Relaxed crystal structures

Na2Te2O5 (C2/c), relaxed in r2SCAN:
{"group": "C2/c", "cell": {"a": 23.513, "b": 4.894, "c": 9.741, "beta": 102.63}, "sites": [["Na", "8f", 0.0511, 0.0174, 0.4111], ["Na", "8f", 0.1709, 0.0068, 0.706], ["Te", "8f", 0.06, 0.4954, 0.1779], ["Te", "8f", 0.1896, 0.4114, 0.4537], ["O", "8f", 0.046, 0.47, 0.861], ["O", "8f", 0.0523, 0.1194, 0.1549], ["O", "8f", 0.1459, 0.4958, 0.248], ["O", "8f", 0.1475, 0.0989, 0.4621], ["O", "8f", 0.2469, 0.252, 0.3654]]}

Ba2In2O5 (P21/c), relaxed in r2SCAN:
{"group": "P2_1/c", "cell": {"a": 9.268, "b": 7.292, "c": 6.306, "beta": 74.72}, "sites": [["Ba", "4e", 0.374, 0.057, 0.2867], ["In", "4e", 0.2046, 0.596, 0.3784], ["O", "2a", 0, 0, 0], ["O", "4e", 0.2806, 0.7168, 1.0748], ["O", "4e", 0.3697, 0.0976, 0.8649]]}
